Relaxed crystal structures

SmBi2O4I (P4/mmm), relaxed in r2SCAN+rVV10:
{"group": "P4/mmm", "cell": {"a": 3.944, "c": 9.607}, "sites": [["Sm", "1a", 0, 0, 0], ["Bi", "2h", 0.5, 0.5, 0.2596], ["O", "4i", 0, 0.5, 0.1479], ["I", "1b", 0, 0, 0.5]]}

Bi2ZnTiO6 (Pm), relaxed in r2SCAN+rVV10:
{"group": "Pm", "cell": {"a": 5.35, "b": 5.332, "c": 4.754, "beta": 91.42}, "sites": [["Bi", "1a", 0, 0, 0], ["Bi", "1b", 0.4578, 0.5, -0.0338], ["Zn", "1a", 0.4454, 0, 0.5428], ["Ti", "1b", 0.9264, 0.5, 0.5615], ["O", "1a", 0.3856, 0, 0.1473], ["O", "1b", 0.9293, 0.5, 0.1903], ["O", "2c", 0.1757, 0.2575, 0.6999], ["O", "2c", 0.6863, 0.2613, 0.6886]]}

Bi2GaAlO6 (Pm), relaxed in r2SCAN+rVV10:
{"group": "Pm", "cell": {"a": 5.193, "b": 5.175, "c": 4.578, "beta": 92.02}, "sites": [["Bi", "1a", 0, 0, 0], ["Bi", "1b", 0.5036, 0.5, 0.006], ["Ga", "1a", 0.4645, 0, 0.5588], ["Al", "1b", 0.9641, 0.5, 0.5666], ["O", "1a", 0.4476, 0, 0.1584], ["O", "1b", 0.9377, 0.5, 0.1808], ["O", "2c", 0.2066, 0.2521, 0.6847], ["O", "2c", 0.7165, 0.2567, 0.6887]]}

BiBO3 (P63mc), relaxed in r2SCAN+rVV10:
{"group": "P6_3mc", "cell": {"a": 5.116, "c": 5.449}, "sites": [["Bi", "2b", "1/3", "2/3", 0.28], ["B", "2a", 0, 0, 0.0171], ["O", "6c", 0.1546, 0.8454, 0.0017]]}

Bi2InGaO6 (Pm), relaxed in r2SCAN+rVV10:
{"group": "Pm", "cell": {"a": 5.446, "b": 5.383, "c": 4.87, "beta": 93.4}, "sites": [["Bi", "1a", 0, 0, 0], ["Bi", "1b", 0.4903, 0.5, -0.0195], ["Ga", "1a", 0.4262, 0, 0.5669], ["In", "1b", 0.9287, 0.5, 0.5498], ["O", "1a", 0.3819, 0, 0.1908], ["O", "1b", 0.9003, 0.5, 0.1313], ["O", "2c", 0.1851, 0.2368, 0.7106], ["O", "2c", 0.6617, 0.2472, 0.695]]}
